Relaxed structures from a DFT study of the fcc Ir(111) / C40 NbSi2(0001) junction

They can include metastable forms and reference structures, such as a clean host or a free molecule. Learned potentials proposed many of the starting structures, and made any amorphous part.

The stack (15 Ir, 5 Nb and 10 Si atoms), relaxed in r2SCAN under constraints:
30
Lattice="4.7518 0 0 -2.3759 4.1151 0 0 0 33" pbc="T T F"
Ir 3.168 0 6.5
Ir 0.792 1.372 6.5
Ir -1.584 2.743 6.5
Ir 1.584 0 8.71
Ir -0.792 1.372 8.71
Ir 1.584 2.743 8.71
Ir 2.371 1.368 10.906
Ir 0.002 2.746 10.899
Ir 2.379 4.106 10.884
Ir 3.187 0.008 13.097
Ir 0.772 1.356 13.086
Ir 3.174 2.725 13.116
Ir 1.573 0.05 15.28
Ir 1.538 2.766 15.28
Ir 3.926 1.408 15.638
Si 2.626 0.743 17.498
Si 0.473 2.093 17.495
Nb 2.738 3.477 17.569
Si 0.412 0.774 19.748
Si 2.689 2.067 19.75
Nb 0.363 3.478 19.721
Si 1.554 0.103 21.946
Si 1.547 2.738 21.946
Nb 3.926 1.419 21.952
Si 2.683 0.766 24.15
Si 0.417 2.074 24.15
Nb 2.738 3.478 24.15
Si 0.417 0.766 26.351
Si 2.683 2.074 26.351
Nb 0.362 3.478 26.351

The stack (15 Ir, 5 Nb and 10 Si atoms), relaxed in r2SCAN under constraints:
30
Lattice="4.7518 0 0 -2.3759 4.1151 0 0 0 33" pbc="T T F"
Ir 3.168 0 6.5
Ir 0.792 1.372 6.5
Ir -1.584 2.743 6.5
Ir 1.584 0 8.71
Ir -0.792 1.372 8.71
Ir 1.584 2.743 8.71
Ir 4.747 0.003 10.908
Ir 2.379 1.381 10.886
Ir 0.002 2.741 10.9
Ir 3.149 0.015 13.087
Ir 0.814 1.364 13.099
Ir -1.574 2.762 13.119
Ir 3.948 1.322 15.283
Ir 1.539 2.721 15.281
Ir -0.827 4.078 15.642
Si 0.242 0.631 17.494
Si 0.481 3.389 17.489
Nb 2.74 2.009 17.576
Si 2.66 0.607 19.744
Nb 0.362 2.01 19.712
Si -1.935 3.414 19.745
Si 1.549 1.268 21.938
Si -0.825 2.752 21.938
Nb 1.55 4.068 21.925
Si 0.418 0.607 24.133
Nb 2.738 2.011 24.133
Si 0.307 3.415 24.133
Si 2.683 0.607 26.334
Nb 0.363 2.011 26.334
Si -1.958 3.415 26.334

The stack (15 Ir, 5 Nb and 10 Si atoms), relaxed in r2SCAN under constraints:
30
Lattice="4.7518 0 0 -2.3759 4.1151 0 0 0 33" pbc="T T F"
Ir 3.168 0 6.5
Ir 0.792 1.372 6.5
Ir -1.584 2.743 6.5
Ir 1.584 0 8.71
Ir -0.792 1.372 8.71
Ir 1.584 2.743 8.71
Ir -0.002 0.003 10.892
Ir 2.364 1.378 10.886
Ir -0.002 2.756 10.886
Ir 3.205 0.003 13.08
Ir 0.77 1.342 13.088
Ir 3.155 2.763 13.123
Ir 2.394 1.285 15.288
Ir 0.068 2.689 15.29
Ir -2.327 4.044 15.652
Si 1.35 0.592 17.504
Si 1.127 3.356 17.502
Nb 3.613 1.971 17.565
Nb 1.238 1.971 19.726
Si 3.566 0.562 19.751
Si -1.088 3.38 19.753
Si 2.423 1.231 21.95
Si 0.054 2.712 21.95
Nb -2.325 4.029 21.956
Si 1.294 0.567 24.154
Nb -1.137 1.971 24.154
Si 1.184 3.374 24.154
Si 3.56 0.567 26.355
Nb 1.239 1.971 26.355
Si -1.082 3.374 26.355

The stack (15 Ir, 5 Nb and 10 Si atoms), relaxed in r2SCAN under constraints:
30
Lattice="4.7518 0 0 -2.3759 4.1151 0 0 0 33" pbc="T T F"
Ir 3.168 0 6.5
Ir 0.792 1.372 6.5
Ir -1.584 2.743 6.5
Ir 1.584 0 8.71
Ir -0.792 1.372 8.71
Ir 1.584 2.743 8.71
Ir 2.372 1.368 10.907
Ir 0.002 2.746 10.899
Ir 2.38 4.107 10.885
Ir 3.189 0.008 13.098
Ir 0.773 1.356 13.087
Ir 3.176 2.725 13.117
Ir 1.575 0.051 15.282
Ir 1.54 2.767 15.281
Ir 3.928 1.408 15.64
Si 2.627 0.744 17.499
Si 0.475 2.094 17.497
Nb 2.739 3.479 17.571
Si 0.413 0.775 19.749
Nb 0.365 3.479 19.722
Si 2.691 2.068 19.751
Si 1.556 0.104 21.946
Si 1.549 2.739 21.946
Nb 3.928 1.421 21.953
Si 2.685 0.767 24.15
Si 0.419 2.076 24.15
Nb 2.74 3.479 24.15
Si 0.419 0.767 26.351
Si 2.685 2.076 26.351
Nb 0.364 3.479 26.351

One of the parted halves (15 Ir atoms), relaxed in r2SCAN with the first 6 atoms held:
15
Lattice="4.7518 0 0 -2.3759 4.1151 0 0 0 33" pbc="T T F"
Ir 3.168 0 6.5
Ir 0.792 1.372 6.5
Ir -1.584 2.743 6.5
Ir 1.584 0 8.71
Ir -0.792 1.372 8.71
Ir 1.584 2.743 8.71
Ir 0 0.001 10.907
Ir 2.376 1.372 10.907
Ir 0 2.744 10.907
Ir 3.167 0.001 13.115
Ir 0.791 1.373 13.114
Ir -1.585 2.745 13.115
Ir 1.58 0.001 15.272
Ir 3.956 1.374 15.272
Ir 1.58 2.746 15.272

One of the parted halves (5 Nb and 10 Si atoms), relaxed in r2SCAN with the first 6 atoms held:
15
Lattice="4.7518 0 0 -2.3759 4.1151 0 0 0 33" pbc="T T F"
Si 2.685 0.767 24.15
Si 0.419 2.076 24.15
Nb 2.74 3.479 24.15
Si 0.419 0.767 26.351
Si 2.685 2.076 26.351
Nb 0.364 3.479 26.351
Si 2.77 0.732 17.523
Si 0.338 2.114 17.521
Nb -2.009 3.48 17.583
Si 0.431 0.754 19.723
Si 2.675 2.09 19.723
Nb 0.365 3.48 19.778
Nb 3.929 1.423 21.941
Si 1.548 0.112 21.954
Si 1.559 2.734 21.953
